Relaxed structures: Fm-3m NdSe(100) on P63/mmc Ru(10-10)

2 cells of NdSe(100) on 3 of Ru(10-10), with [011] along [0001]; the film is strained by +1.3% and −3.9% in the plane and +0.5% along its normal. The learned potential PET-MAD placed the film on the substrate, for up to three pairs of terminations. DFT then relaxed up to 6 Å on each side of the interface, with the rest of the substrate held and the rest of the film rigid, and the same atoms of each slab alone.

The interface (8 Nd, 30 Ru and 8 Se atoms), relaxed in r2SCAN+rVV10:
46
Lattice="0 4.2669 0 -8.0975 0 0 0 0 35.84" pbc="T T F"
Ru -8.097 3.196 7.053
Ru -5.397 3.196 7.053
Ru -2.698 3.196 7.053
Ru -6.746 1.063 7.714
Ru -4.047 1.063 7.714
Ru -1.348 1.063 7.714
Ru -6.749 3.199 9.238
Ru -4.05 3.199 9.238
Ru -1.35 3.199 9.238
Ru -5.399 1.065 10.008
Ru -2.699 1.065 10.008
Ru 0 1.065 10.008
Ru -5.399 3.2 11.592
Ru -2.7 3.2 11.592
Ru -0.001 3.2 11.592
Ru -4.049 1.066 12.337
Ru -6.747 1.066 12.352
Ru -1.352 1.066 12.352
Ru -6.742 3.199 13.927
Ru -4.049 3.199 13.91
Ru -1.357 3.199 13.927
Ru -5.399 1.066 14.736
Ru -2.7 1.066 14.736
Ru -0.001 1.066 14.701
Ru -5.388 3.199 16.182
Ru -2.711 3.199 16.183
Ru -0.001 3.199 16.229
Ru -6.772 1.065 16.951
Ru -4.049 1.066 17.04
Ru -1.326 1.066 16.95
Nd -6.035 3.197 19.058
Nd -2.059 3.197 19.058
Se -8.096 1.064 19.277
Se -4.047 1.063 19.591
Se -6.075 3.197 22.268
Se -2.013 3.197 22.268
Nd -8.093 1.063 22.359
Nd -4.044 1.063 22.442
Se -8.092 1.064 25.292
Se -4.043 1.064 25.292
Nd -6.068 3.197 25.331
Nd -2.019 3.197 25.331
Nd -8.092 1.068 28.213
Nd -4.043 1.068 28.213
Se -6.066 3.201 28.549
Se -2.017 3.201 28.549

The strained slab of Fm-3m NdSe(100) alone (8 Nd and 8 Se atoms), relaxed in r2SCAN+rVV10:
16
Lattice="0 4.2669 0 -8.0975 0 0 0 0 23.04" pbc="T T F"
Se -8.091 1.068 6.892
Se -4.042 1.068 6.892
Nd -6.066 3.201 7.336
Nd -2.017 3.201 7.336
Nd -8.091 1.064 10.007
Nd -4.042 1.064 10.006
Se -6.066 3.197 10.155
Se -2.017 3.197 10.155
Se -8.089 1.06 13.019
Se -4.04 1.06 13.019
Nd -6.066 3.193 13.058
Nd -2.017 3.193 13.058
Nd -8.09 1.065 15.941
Nd -4.041 1.065 15.941
Se -6.064 3.197 16.276
Se -2.015 3.197 16.276
